Relaxed structures from a DFT study of Ti on Ga's site in GaAs (F-43m)

They can include metastable forms and reference structures, such as a clean host or a free molecule. Learned potentials proposed many of the starting structures, and made any amorphous part.

A periodic cell (As128Ga127Ti, charge +1), relaxed in DD-r2SCAN (8.6% exact exchange):
256
Lattice="-11.3151 11.3151 11.3151 11.3151 -11.3151 11.3151 11.3151 11.3151 -11.3151" pbc="T T T"
Ga 11.293 8.463 -8.463
Ga 8.463 11.294 -8.463
As 7.069 7.069 -7.069
As 12.732 7.067 -7.067
As 9.899 9.899 -7.06
As 7.067 12.733 -7.067
Ga 5.654 5.655 -5.654
Ga 11.308 5.654 -5.653
Ga 5.653 11.309 -5.653
Ga 8.479 8.479 -5.648
As 7.071 4.242 -4.242
As 12.729 4.243 -4.243
As 4.242 7.072 -4.242
As 9.899 7.07 -4.239
As 7.07 9.9 -4.239
As 4.243 12.729 -4.243
Ga 5.662 2.827 -2.826
Ga 11.313 2.829 -2.829
Ga 16.963 2.836 -2.836
Ga 2.826 5.663 -2.826
Ga 8.485 5.655 -2.825
Ga 14.14 5.66 -2.83
Ga 5.655 8.485 -2.825
Ga 11.313 8.485 -2.825
Ga 2.828 11.314 -2.829
Ga 8.485 11.314 -2.825
Ga 5.66 14.141 -2.83
Ga 2.836 16.963 -2.836
As 1.426 1.426 -1.426
As 7.076 1.415 -1.414
As 12.728 1.415 -1.415
As 18.375 1.416 -1.415
As 4.247 4.248 -1.418
As 9.901 4.243 -1.414
As 15.554 4.245 -1.415
As 1.414 7.077 -1.414
As 7.071 7.072 -1.414
As 12.729 7.072 -1.413
As 4.243 9.902 -1.414
As 9.9 9.9 -1.413
As 1.414 12.728 -1.415
As 7.072 12.729 -1.413
As 4.244 15.555 -1.415
As 1.415 18.376 -1.415
Ti 0 0 0
Ga 5.669 0 0
Ga 11.315 0 0
Ga 16.96 0 0
Ga 8.489 2.83 0.002
Ga 14.14 2.83 -0.001
Ga 2.852 2.852 0.022
Ga 0 5.67 0
Ga 5.661 5.662 0.007
Ga 11.315 5.658 0
Ga 2.829 8.49 0.002
Ga 8.486 8.486 0.002
Ga 0 11.315 0
Ga 5.657 11.315 0
Ga 2.829 14.14 -0.001
Ga 0 16.961 0
As 1.426 -1.426 1.427
As 7.076 -1.414 1.415
As 12.728 -1.415 1.415
As 18.375 -1.416 1.416
As -1.427 1.426 1.427
As 4.254 1.416 1.416
As 9.901 1.415 1.415
As 15.553 1.415 1.415
As 7.075 4.245 1.415
As 12.728 4.243 1.414
As 1.415 4.255 1.416
As -1.415 7.077 1.415
As 4.244 7.075 1.415
As 9.901 7.072 1.414
As 1.414 9.902 1.415
As 7.071 9.901 1.414
As -1.415 12.728 1.415
As 4.243 12.729 1.414
As 1.414 15.554 1.415
As -1.416 18.376 1.416
Ga 5.662 -2.827 2.827
Ga 11.313 -2.829 2.829
Ga 16.963 -2.836 2.836
Ga 8.489 0.002 2.83
Ga 14.14 -0.001 2.83
Ga 5.666 2.836 2.836
Ga 11.316 2.829 2.829
Ga 16.967 2.827 2.827
Ga -2.827 5.663 2.827
Ga 2.836 5.667 2.836
Ga 8.489 5.66 2.83
Ga 14.145 5.655 2.826
Ga 0.001 8.49 2.83
Ga 5.66 8.489 2.83
Ga 11.316 8.485 2.826
Ga -2.829 11.314 2.829
Ga 2.828 11.316 2.829
Ga 8.485 11.317 2.826
Ga -0.002 14.14 2.83
Ga 5.655 14.145 2.826
Ga -2.836 16.963 2.836
Ga 2.826 16.968 2.827
Ga 2.852 0.022 2.852
Ga 0.021 2.852 2.852
As 7.071 -4.242 4.243
As 12.729 -4.243 4.244
As 4.247 -1.418 4.248
As 9.901 -1.414 4.243
As 15.554 -1.415 4.245
As 7.075 1.415 4.245
As 12.728 1.414 4.243
As -1.418 4.248 4.248
As 4.245 4.246 4.246
As 9.901 4.243 4.244
As 15.558 4.242 4.243
As -4.243 7.072 4.243
As 1.415 7.075 4.245
As 7.072 7.073 4.244
As 12.73 7.07 4.24
As -1.414 9.902 4.243
As 4.243 9.901 4.244
As 9.9 9.901 4.239
As -4.244 12.729 4.244
As 1.414 12.729 4.243
As 7.07 12.73 4.24
As -1.416 15.555 4.245
As 4.242 15.559 4.243
As 1.415 1.416 4.255
Ga 5.654 -5.654 5.655
Ga 11.308 -5.653 5.654
Ga 2.826 -2.827 5.663
Ga 8.485 -2.826 5.655
Ga 14.14 -2.83 5.66
Ga 0 0 5.67
Ga 5.661 0.006 5.662
Ga 11.315 0 5.658
Ga -2.827 2.827 5.663
Ga 2.836 2.836 5.667
Ga 8.489 2.83 5.66
Ga 14.145 2.826 5.655
Ga -5.655 5.655 5.655
Ga 0.006 5.662 5.662
Ga 5.66 5.661 5.661
Ga 11.321 5.654 5.654
Ga -2.826 8.485 5.655
Ga 2.83 8.489 5.66
Ga 8.488 8.489 5.653
Ga -5.654 11.309 5.654
Ga 0 11.315 5.658
Ga 5.653 11.321 5.654
Ga -2.83 14.141 5.66
Ga 2.825 14.145 5.655
As 7.069 -7.069 7.07
As 12.732 -7.067 7.068
As 4.242 -4.242 7.072
As 9.899 -4.24 7.071
As 1.414 -1.414 7.077
As 7.071 -1.414 7.072
As 12.729 -1.413 7.072
As -1.415 1.415 7.077
As 4.244 1.415 7.076
As 9.901 1.414 7.072
As -4.243 4.242 7.072
As 1.415 4.245 7.076
As 7.072 4.244 7.073
As 12.73 4.24 7.071
As -7.07 7.069 7.07
As -1.414 7.072 7.072
As 4.243 7.073 7.073
As 9.897 7.067 7.068
As -4.24 9.9 7.071
As 1.413 9.901 7.072
As 7.067 9.897 7.068
As -7.068 12.733 7.068
As -1.414 12.729 7.072
As 4.239 12.73 7.071
Ga 11.293 -8.463 8.463
Ga 8.479 -5.648 8.479
Ga 5.655 -2.826 8.485
Ga 11.313 -2.825 8.486
Ga 2.829 0.002 8.49
Ga 8.486 0.001 8.486
Ga 0.001 2.83 8.49
Ga 5.66 2.83 8.49
Ga 11.316 2.825 8.486
Ga -2.826 5.655 8.485
Ga 2.83 5.66 8.49
Ga 8.488 5.653 8.489
Ga -5.649 8.479 8.479
Ga 0.001 8.486 8.486
Ga 5.652 8.489 8.489
Ga 11.336 8.463 8.463
Ga -8.463 11.294 8.463
Ga -2.826 11.314 8.486
Ga 2.825 11.317 8.486
Ga 8.463 11.337 8.463
As 9.899 -7.06 9.9
As 7.07 -4.24 9.9
As 4.243 -1.414 9.902
As 9.9 -1.413 9.9
As 1.414 1.415 9.902
As 7.072 1.414 9.901
As -1.414 4.243 9.902
As 4.243 4.243 9.901
As 9.9 4.239 9.901
As -4.24 7.07 9.9
As 1.413 7.072 9.901
As 7.067 7.067 9.898
As -7.061 9.899 9.9
As -1.414 9.9 9.901
As 4.238 9.901 9.901
As 9.888 9.889 9.889
Ga 8.463 -8.463 11.294
Ga 5.653 -5.653 11.309
Ga 2.828 -2.829 11.314
Ga 8.485 -2.825 11.314
Ga 0 0 11.315
Ga 5.657 0 11.315
Ga -2.829 2.829 11.314
Ga 2.828 2.829 11.317
Ga 8.485 2.825 11.317
Ga -5.654 5.654 11.309
Ga 0 5.658 11.315
Ga 5.653 5.654 11.322
Ga -8.463 8.463 11.294
Ga -2.826 8.485 11.314
Ga 2.825 8.485 11.317
Ga 8.463 8.463 11.337
As 7.067 -7.067 12.733
As 4.243 -4.243 12.729
As 1.414 -1.415 12.728
As 7.072 -1.413 12.729
As -1.415 1.415 12.728
As 4.243 1.414 12.729
As -4.244 4.243 12.729
As 1.414 4.243 12.729
As 7.07 4.24 12.731
As -7.068 7.067 12.733
As -1.414 7.072 12.729
As 4.239 7.07 12.731
Ga 5.66 -2.83 14.141
Ga 2.829 -0.001 14.141
Ga -0.002 2.83 14.141
Ga 5.655 2.826 14.145
Ga -2.831 5.66 14.141
Ga 2.825 5.655 14.145
As 4.244 -1.415 15.555
As 1.414 1.415 15.554
As -1.416 4.245 15.555
As 4.242 4.242 15.559
Ga 2.836 -2.836 16.964
Ga 0 0 16.961
Ga -2.836 2.836 16.964
Ga 2.826 2.827 16.968
As 1.415 -1.416 18.376
As -1.416 1.416 18.376

A periodic cell (As128Ga127Ti, net moment 1 μB), relaxed in DD-r2SCAN (8.6% exact exchange):
256
Lattice="-11.3151 11.3151 11.3151 11.3151 -11.3151 11.3151 11.3151 11.3151 -11.3151" pbc="T T T"
Ga 11.319 8.468 -8.459
Ga 8.467 11.319 -8.459
As 7.072 7.073 -7.071
As 12.731 7.057 -7.052
As 9.898 9.898 -7.063
As 7.057 12.732 -7.051
Ga 5.657 5.658 -5.658
Ga 8.484 8.485 -5.652
Ga 11.313 5.648 -5.645
Ga 5.647 11.313 -5.645
As 7.072 4.243 -4.244
As 12.73 4.237 -4.236
As 4.243 7.072 -4.244
As 9.899 7.07 -4.239
As 7.069 9.9 -4.239
As 4.236 12.73 -4.236
Ga 11.314 2.825 -2.825
Ga 16.974 2.828 -2.828
Ga 8.485 5.656 -2.826
Ga 14.144 5.656 -2.826
Ga 5.655 8.485 -2.826
Ga 11.314 8.485 -2.826
Ga 2.824 11.315 -2.825
Ga 8.484 11.315 -2.826
Ga 5.655 14.145 -2.826
Ga 2.827 16.975 -2.828
As 7.07 1.413 -1.415
As 12.73 1.412 -1.413
As 4.246 4.247 -1.417
As 9.899 4.241 -1.413
As 15.559 4.241 -1.414
As 1.413 7.07 -1.415
As 7.072 7.072 -1.413
As 12.729 7.071 -1.413
As 4.24 9.9 -1.413
As 9.9 9.901 -1.413
As 1.412 12.731 -1.413
As 7.07 12.73 -1.413
As 4.241 15.56 -1.413
Ti -0.001 0 0
Ga 5.655 0 0
Ga 11.314 0 0
Ga 16.974 0 0
Ga 2.834 2.834 -0.003
Ga 8.484 2.827 0
Ga 14.145 2.827 0
Ga -0.001 5.655 0
Ga 5.658 5.659 0.001
Ga 11.314 5.656 0
Ga 2.827 8.485 0
Ga 8.486 8.486 0
Ga -0.001 11.315 0
Ga 5.655 11.315 0
Ga 2.827 14.145 0
Ga -0.001 16.975 0
As 7.07 -1.414 1.415
As 12.73 -1.412 1.413
As 18.389 -1.412 1.416
As 4.239 1.412 1.416
As 9.899 1.412 1.413
As 15.559 1.413 1.415
As 1.411 4.24 1.416
As 7.07 4.241 1.414
As 12.729 4.241 1.413
As -1.414 7.07 1.415
As 4.241 7.07 1.414
As 9.9 7.071 1.413
As 1.412 9.899 1.413
As 7.07 9.9 1.413
As -1.413 12.731 1.413
As 4.24 12.73 1.413
As 1.413 15.56 1.415
As -1.412 18.39 1.416
As 1.44 -1.44 1.468
As -1.441 1.44 1.468
Ga 5.658 -2.827 2.832
Ga 11.314 -2.825 2.825
Ga 16.974 -2.828 2.828
Ga 8.484 0 2.83
Ga 14.144 0 2.83
Ga 5.655 2.828 2.828
Ga 11.315 2.825 2.825
Ga 16.971 2.827 2.832
Ga -2.828 5.658 2.832
Ga 2.827 5.655 2.828
Ga 8.485 5.656 2.826
Ga 14.144 5.656 2.827
Ga -0.001 8.485 2.83
Ga 5.655 8.485 2.826
Ga 11.315 8.485 2.827
Ga -2.825 11.315 2.825
Ga 2.824 11.315 2.825
Ga 8.484 11.315 2.827
Ga -0.001 14.145 2.83
Ga 5.655 14.145 2.827
Ga -2.828 16.975 2.828
Ga 2.827 16.972 2.832
Ga 2.847 -0.004 2.856
Ga -0.005 2.847 2.856
As 7.072 -4.244 4.244
As 12.73 -4.237 4.237
As 9.9 -1.414 4.243
As 15.558 -1.414 4.244
As 7.071 1.414 4.244
As 12.729 1.414 4.243
As 4.242 4.242 4.244
As 9.899 4.237 4.237
As 15.557 4.243 4.244
As -4.244 7.072 4.244
As 1.414 7.071 4.244
As 7.069 7.07 4.239
As 12.73 7.07 4.239
As -1.415 9.9 4.243
As 4.236 9.9 4.236
As 9.9 9.9 4.239
As -4.238 12.73 4.236
As 1.413 12.73 4.243
As 7.069 12.73 4.239
As -1.415 15.559 4.244
As 4.243 15.558 4.244
As 4.257 -1.417 4.263
As 1.416 1.417 4.252
As -1.417 4.258 4.263
Ga 11.316 5.648 5.646
Ga 8.484 8.485 5.65
Ga 5.647 11.317 5.646
Ga 5.657 -5.658 5.659
Ga 2.83 -2.83 5.666
Ga 8.486 -2.829 5.658
Ga 14.143 -2.828 5.657
Ga -0.001 0 5.662
Ga 5.666 0.002 5.67
Ga 11.314 0 5.658
Ga -2.831 2.83 5.666
Ga 2.83 2.83 5.663
Ga 8.486 2.828 5.657
Ga 14.143 2.829 5.658
Ga -5.659 5.658 5.659
Ga 0.001 5.667 5.67
Ga 5.656 5.657 5.657
Ga -2.829 8.487 5.658
Ga 2.828 8.486 5.657
Ga -0.001 11.315 5.658
Ga -2.829 14.144 5.657
Ga 2.828 14.143 5.658
As 7.072 -7.073 7.071
As 4.245 -4.245 7.076
As 9.9 -4.244 7.071
As 1.414 -1.415 7.076
As 7.077 -1.415 7.079
As 12.728 -1.415 7.072
As -1.415 1.415 7.076
As 4.245 1.415 7.077
As 9.9 1.415 7.072
As -4.246 4.245 7.076
As 1.415 4.245 7.077
As 7.071 4.243 7.071
As 12.729 4.244 7.071
As -7.073 7.073 7.071
As -1.416 7.078 7.079
As 4.242 7.072 7.071
As 9.898 7.057 7.052
As -4.244 9.901 7.071
As 1.414 9.901 7.072
As 7.057 9.898 7.052
As -1.415 12.729 7.072
As 4.243 12.729 7.071
Ga 8.487 -5.66 8.487
Ga 14.142 -5.657 8.484
Ga 5.659 -2.83 8.489
Ga 11.315 -2.83 8.486
Ga 2.829 0 8.489
Ga 8.49 0 8.49
Ga -0.001 2.83 8.489
Ga 5.659 2.829 8.489
Ga 11.314 2.83 8.486
Ga -2.83 5.659 8.489
Ga 2.829 5.659 8.489
Ga 8.487 5.657 8.484
Ga -5.66 8.487 8.487
Ga 0 8.49 8.49
Ga 5.656 8.488 8.484
Ga 11.31 8.468 8.46
Ga -2.831 11.315 8.485
Ga 2.829 11.315 8.485
Ga 8.467 11.311 8.459
Ga -5.657 14.142 8.484
As 9.874 9.875 9.848
As 9.903 -7.075 9.899
As 7.073 -4.245 9.902
As 4.244 -1.415 9.902
As 9.902 -1.416 9.902
As 1.414 1.414 9.902
As 7.073 1.415 9.902
As -1.415 4.244 9.902
As 4.242 4.243 9.902
As 9.901 4.245 9.9
As -4.245 7.074 9.902
As 1.414 7.074 9.902
As 7.067 7.068 9.898
As 12.726 7.075 9.899
As -7.076 9.903 9.899
As -1.416 9.903 9.902
As 4.244 9.902 9.9
As 7.074 12.727 9.899
Ga 8.48 -8.481 11.318
Ga 5.655 -5.656 11.315
Ga 2.828 -2.829 11.315
Ga 8.487 -2.83 11.315
Ga -0.001 0 11.315
Ga 5.659 0 11.315
Ga -2.829 2.829 11.315
Ga 2.828 2.829 11.315
Ga 8.487 2.83 11.315
Ga -5.657 5.656 11.315
Ga -0.001 5.659 11.315
Ga 5.655 5.656 11.316
Ga -8.481 8.481 11.318
Ga -2.831 8.488 11.315
Ga 2.83 8.488 11.315
Ga 8.48 8.481 11.312
As 7.067 -7.068 12.732
As 4.242 -4.243 12.729
As 1.414 -1.415 12.729
As 7.073 -1.415 12.728
As -1.415 1.414 12.729
As 4.244 1.415 12.728
As -4.244 4.243 12.729
As 1.414 4.244 12.728
As 7.073 4.245 12.729
As -7.069 7.068 12.732
As -1.416 7.074 12.728
As 4.244 7.074 12.729
Ga 5.659 -2.83 14.142
Ga 2.829 0 14.142
Ga -0.001 2.83 14.142
Ga 5.659 2.83 14.141
Ga -2.83 5.659 14.142
Ga 2.829 5.659 14.141
As 4.245 -1.415 15.554
As 1.414 1.414 15.554
As -1.416 4.245 15.554
As 4.245 4.245 15.554
Ga 2.83 -2.83 16.967
Ga -0.001 0 16.968
Ga 5.667 -0.002 16.961
Ga -2.831 2.83 16.967
Ga 2.83 2.83 16.965
Ga -0.002 5.667 16.961
As 1.416 -1.417 18.378
As -1.417 1.417 18.378
As 4.257 1.416 18.367
As 1.416 4.258 18.367
Ga 2.847 0.004 19.774
Ga 0.004 2.847 19.775
As 1.44 1.44 21.163

A periodic cell (As128Ga127Ti, charge -1, net moment 2 μB), relaxed in DD-r2SCAN (8.6% exact exchange):
256
Lattice="-11.3151 11.3151 11.3151 11.3151 -11.3151 11.3151 11.3151 11.3151 -11.3151" pbc="T T T"
Ga 11.344 8.474 -8.473
Ga 8.473 11.344 -8.473
As 7.075 7.075 -7.075
As 9.901 9.902 -7.081
As 12.732 7.049 -7.049
As 7.049 12.732 -7.049
Ga 5.662 5.662 -5.662
Ga 8.493 8.494 -5.666
Ga 11.318 5.645 -5.645
Ga 5.644 11.318 -5.645
As 7.076 4.247 -4.246
As 12.73 4.233 -4.233
As 4.246 7.077 -4.246
As 9.901 7.073 -4.245
As 7.072 9.901 -4.245
As 4.233 12.731 -4.233
Ga 5.659 2.833 -2.833
Ga 11.315 2.823 -2.822
Ga 16.98 2.821 -2.821
Ga 2.833 5.66 -2.833
Ga 8.489 5.661 -2.83
Ga 14.145 5.654 -2.825
Ga 5.66 8.49 -2.831
Ga 11.316 8.487 -2.832
Ga 2.822 11.316 -2.823
Ga 8.486 11.317 -2.832
Ga 5.654 14.146 -2.825
Ga 2.821 16.981 -2.821
As 1.46 1.461 -1.461
As 7.067 1.414 -1.414
As 12.731 1.411 -1.411
As 18.396 1.413 -1.413
As 9.9 4.243 -1.414
As 15.559 4.242 -1.413
As 4.265 4.266 -1.417
As 1.414 7.068 -1.414
As 7.081 7.082 -1.415
As 12.728 7.072 -1.414
As 4.242 9.9 -1.414
As 9.903 9.904 -1.417
As 1.411 12.732 -1.411
As 7.072 12.729 -1.415
As 4.242 15.56 -1.413
As 1.413 18.396 -1.413
Ti 0 0 0
Ga 5.645 0 0
Ga 11.314 0 0
Ga 16.984 0 0
Ga 2.841 2.842 -0.029
Ga 8.482 2.828 -0.002
Ga 14.147 2.828 0.002
Ga -0.001 5.646 0
Ga 5.669 5.67 -0.003
Ga 11.314 5.658 0
Ga 2.828 8.482 -0.002
Ga 8.492 8.492 0
Ga -0.001 11.315 0
Ga 5.657 11.315 0
Ga 2.828 14.148 0.002
Ga -0.001 16.984 0
As 7.067 -1.414 1.415
As 12.731 -1.411 1.412
As 18.396 -1.413 1.414
As 4.233 1.413 1.414
As 9.897 1.411 1.412
As 15.562 1.414 1.415
As 1.413 4.234 1.414
As 7.069 4.242 1.414
As 12.729 4.243 1.414
As -1.415 7.068 1.415
As 4.242 7.07 1.414
As 9.9 7.073 1.415
As 1.411 9.898 1.412
As 7.072 9.901 1.415
As -1.412 12.732 1.412
As 4.242 12.73 1.414
As 1.414 15.562 1.415
As -1.414 18.396 1.414
As 1.461 -1.461 1.461
As -1.462 1.461 1.461
Ga 5.659 -2.833 2.834
Ga 11.315 -2.823 2.823
Ga 16.98 -2.821 2.822
Ga 2.841 -0.029 2.842
Ga 8.482 -0.002 2.829
Ga 14.147 0.002 2.829
Ga -0.03 2.842 2.842
Ga 5.649 2.821 2.822
Ga 11.314 2.823 2.823
Ga 16.97 2.833 2.834
Ga 2.821 5.649 2.822
Ga -2.834 5.66 2.834
Ga 8.484 5.654 2.826
Ga 14.14 5.661 2.831
Ga -0.003 8.482 2.829
Ga 5.654 8.484 2.826
Ga 11.313 8.487 2.833
Ga -2.823 11.316 2.823
Ga 2.822 11.315 2.823
Ga 8.486 11.313 2.833
Ga 0.001 14.148 2.829
Ga 5.66 14.141 2.831
Ga -2.822 16.981 2.822
Ga 2.833 16.971 2.834
As 7.076 -4.247 4.247
As 12.73 -4.233 4.234
As 9.9 -1.414 4.243
As 15.559 -1.414 4.243
As 1.413 1.413 4.234
As 7.069 1.414 4.243
As 12.729 1.414 4.243
As 4.239 4.24 4.24
As 9.899 4.234 4.234
As 15.553 4.247 4.247
As -4.247 7.077 4.247
As 1.413 7.07 4.243
As 7.068 7.068 4.239
As 12.728 7.073 4.245
As -1.415 9.9 4.243
As 4.233 9.899 4.234
As 9.9 9.901 4.248
As -4.234 12.731 4.234
As 1.413 12.73 4.243
As 7.072 12.729 4.245
As -1.414 15.56 4.243
As 4.246 15.554 4.247
As 4.265 -1.417 4.266
As -1.418 4.266 4.266
Ga 11.318 -5.645 5.645
Ga -0.001 0 5.646
Ga 2.821 2.821 5.65
Ga 11.311 5.645 5.645
Ga -5.646 11.318 5.645
Ga 5.644 11.312 5.645
Ga 5.662 -5.662 5.663
Ga 2.833 -2.833 5.66
Ga 8.489 -2.831 5.661
Ga 14.145 -2.825 5.655
Ga 5.669 -0.003 5.67
Ga 11.314 0 5.658
Ga -2.834 2.833 5.66
Ga 8.484 2.826 5.655
Ga 14.14 2.831 5.661
Ga -5.663 5.662 5.663
Ga -0.004 5.67 5.67
Ga 5.652 5.653 5.653
Ga -2.831 8.49 5.661
Ga 2.825 8.484 5.655
Ga 8.481 8.482 5.656
Ga -0.001 11.315 5.658
Ga -2.826 14.146 5.655
Ga 2.83 14.141 5.661
As 12.732 -7.049 7.05
As 9.897 7.049 7.05
As 7.049 9.898 7.05
As -7.05 12.732 7.05
As 7.075 -7.075 7.076
As 4.246 -4.247 7.077
As 9.901 -4.245 7.073
As 1.414 -1.414 7.068
As 7.081 -1.416 7.082
As 12.728 -1.415 7.073
As -1.415 1.414 7.068
As 4.242 1.414 7.07
As 9.901 1.415 7.073
As -4.247 4.247 7.077
As 1.413 4.242 7.07
As 7.068 4.239 7.069
As 12.728 4.245 7.073
As -7.076 7.076 7.076
As -1.416 7.082 7.082
As 4.238 7.068 7.069
As -4.246 9.901 7.073
As 1.414 9.901 7.073
As -1.415 12.729 7.073
As 4.244 12.729 7.073
Ga 11.344 -8.473 8.474
Ga 8.493 -5.666 8.494
Ga 5.66 -2.831 8.49
Ga 11.316 -2.833 8.487
Ga 2.828 -0.002 8.483
Ga 8.492 0 8.493
Ga -0.003 2.828 8.483
Ga 5.654 2.826 8.485
Ga 11.313 2.833 8.487
Ga -2.831 5.661 8.49
Ga 2.825 5.654 8.485
Ga 8.481 5.656 8.482
Ga -5.667 8.494 8.494
Ga -0.001 8.492 8.493
Ga 5.655 8.482 8.482
Ga 11.285 8.474 8.474
Ga -8.474 11.344 8.474
Ga -2.833 11.317 8.487
Ga 2.832 11.313 8.487
Ga 8.473 11.286 8.474
As 9.901 -7.081 9.902
As 7.072 -4.245 9.902
As 4.242 -1.414 9.901
As 9.903 -1.417 9.904
As 1.411 1.411 9.898
As 7.072 1.415 9.902
As -1.415 4.243 9.901
As 4.233 4.233 9.9
As 9.9 4.247 9.901
As 7.049 7.049 9.898
As -4.246 7.073 9.902
As 1.414 7.072 9.901
As -7.082 9.902 9.902
As -1.418 9.904 9.904
As 4.247 9.901 9.901
As 9.853 9.854 9.854
Ga 8.473 -8.474 11.345
Ga 5.644 -5.645 11.319
Ga 2.822 -2.823 11.316
Ga 8.486 -2.833 11.317
Ga -0.001 0 11.315
Ga 5.657 0 11.315
Ga -2.823 2.823 11.316
Ga 2.822 2.823 11.315
Ga 8.486 2.833 11.314
Ga -5.646 5.645 11.319
Ga 5.644 5.645 11.312
Ga -0.001 5.658 11.315
Ga -8.474 8.474 11.345
Ga -2.833 8.487 11.317
Ga 2.832 8.487 11.314
Ga 8.473 8.474 11.286
As 7.049 -7.049 12.733
As 4.233 -4.234 12.731
As 1.411 -1.411 12.733
As 7.072 -1.415 12.729
As -1.412 1.411 12.732
As 4.242 1.414 12.73
As -4.234 4.234 12.731
As 1.413 4.243 12.73
As 7.072 4.245 12.729
As -7.05 7.049 12.733
As -1.415 7.073 12.729
As 4.244 7.073 12.729
Ga 5.654 -2.826 14.146
Ga 2.828 0.002 14.148
Ga 0.001 2.828 14.148
Ga 5.66 2.831 14.141
Ga -2.826 5.654 14.146
Ga 2.83 5.661 14.141
As 4.242 -1.414 15.56
As 1.414 1.414 15.563
As -1.414 4.242 15.56
As 4.246 4.247 15.554
Ga 2.821 -2.821 16.981
Ga -0.001 0 16.985
Ga -2.822 2.821 16.981
Ga 2.833 2.833 16.971
As 1.413 -1.413 18.397
As -1.414 1.413 18.397
